Relaxed structures from a DFT study of the aqueous cleavage of the Si-O bond of Si(OH)2F-OSiH3 (a cluster model of SiO2) by H2SO4; 3 further explicit waters, its parts already together

They can include metastable forms and fragments. Learned potentials proposed many of the starting structures.

The reactants' complex (1 F, 13 H, 10 O, 1 S and 2 Si atoms, singlet), relaxed in B3LYP-D4 in a continuum of water:
27
pbc="F F F"
O -0.929 -0.972 1.878
Si -0.331 0.545 2.047
O -0.672 1.365 0.7
F -1.056 1.209 3.313
O 1.241 0.588 2.332
Si 2.791 0.028 2.179
O 2.784 0.781 -2.551
S 1.521 0.528 -1.894
O 1.294 1.82 -0.996
O 1.564 -0.616 -0.961
O 0.378 0.436 -2.804
O -2.92 1.047 -0.505
O -0.475 -2.119 -0.466
O -1.925 -0.906 -2.178
H -0.954 -1.586 2.631
H -1.577 1.277 0.233
H 3.454 0.222 3.489
H 3.491 0.81 1.139
H 2.767 -1.41 1.834
H -1.172 -1.76 -1.132
H 0.513 1.693 -0.375
H -3.197 1.831 -1.005
H 0.374 -1.602 -0.697
H -2.709 0.362 -1.183
H -0.735 -1.787 0.445
H -1.158 -0.416 -2.563
H -2.363 -1.368 -2.91

The products' complex (1 F, 13 H, 10 O, 1 S and 2 Si atoms, singlet), relaxed in B3LYP-D4 in a continuum of water:
27
pbc="F F F"
O 1.534 0.625 0.721
Si 0.444 0.245 1.853
O -0.541 1.461 2.2
F 1.195 -0.116 3.216
O 1.868 -1.276 -1.094
Si 2.686 -2.725 -0.974
O -2.645 -1.026 0.716
S -1.381 -1.631 0.341
O -0.847 -1.073 -0.918
O -0.325 -1.171 1.468
O -1.335 -3.069 0.391
O 0.931 2.558 -1.152
O -2.695 1.801 0.596
O -1.302 1.481 -1.577
H 1.816 -0.076 0.067
H -1.321 1.698 1.635
H 4.096 -2.364 -0.711
H 2.57 -3.487 -2.241
H 2.143 -3.538 0.141
H -3.046 0.891 0.69
H -3.432 2.412 0.753
H 0.856 3.456 -0.79
H 1.262 1.996 -0.413
H 0.895 -1.297 -1.251
H -0.384 1.971 -1.426
H -1.132 0.505 -1.43
H -1.908 1.748 -0.811

An intermediate (1 F, 13 H, 10 O, 1 S and 2 Si atoms, singlet), relaxed in B3LYP-D4 in a continuum of water:
27
pbc="F F F"
O -1.531 -0.695 1.055
Si -0.982 0.818 1.503
O -1.5 2.204 0.736
F -2.056 0.963 2.775
O 0.367 0.896 2.424
Si 2.007 0.94 2.236
O 1.465 0.879 -2.073
S 0.201 1.153 -1.434
O 0.127 2.718 -1.247
O 0.21 0.606 -0.04
O -0.978 0.736 -2.165
O 2.084 -1.849 -0.973
O -0.361 -2.488 -0.425
O -1.471 -1.985 -2.668
H -2.221 -1.065 1.627
H -2.191 2.713 1.186
H 2.577 1.141 3.589
H 2.414 2.065 1.362
H 2.513 -0.336 1.68
H -0.84 -2.37 -1.331
H -0.556 2.877 -0.53
H 2.078 -0.967 -1.392
H 0.62 -2.238 -0.587
H 2.618 -1.736 -0.169
H -0.772 -1.794 0.192
H -1.403 -1.006 -2.626
H -2.421 -2.18 -2.703

An intermediate (1 F, 13 H, 10 O, 1 S and 2 Si atoms, singlet), relaxed in B3LYP-D4 in a continuum of water:
27
pbc="F F F"
O 1.468 0.833 0.601
Si 0.899 -0.571 1.303
O 0.727 -0.738 2.932
F 2.367 -1.364 1.224
O -0.789 0.328 1.435
Si -1.497 1.02 2.817
O 1.506 -1.616 -1.704
S 0.321 -2.267 -1.146
O 0.486 -3.691 -0.93
O 0.08 -1.636 0.294
O -0.904 -1.92 -1.872
O 1.363 0.648 -3.207
O -1.917 0.416 -0.902
O 0.173 1.923 -1.4
H 2.405 0.801 0.352
H 1.471 -1.147 3.399
H -2.622 1.817 2.281
H -0.498 1.885 3.472
H -1.995 -0.035 3.718
H -1.716 -0.45 -1.34
H -2.865 0.592 -1.013
H 0.837 0.509 -4.011
H 1.415 -0.234 -2.76
H -1.316 0.365 0.567
H 0.646 1.449 -2.211
H -0.727 1.481 -1.315
H 0.683 1.604 -0.586
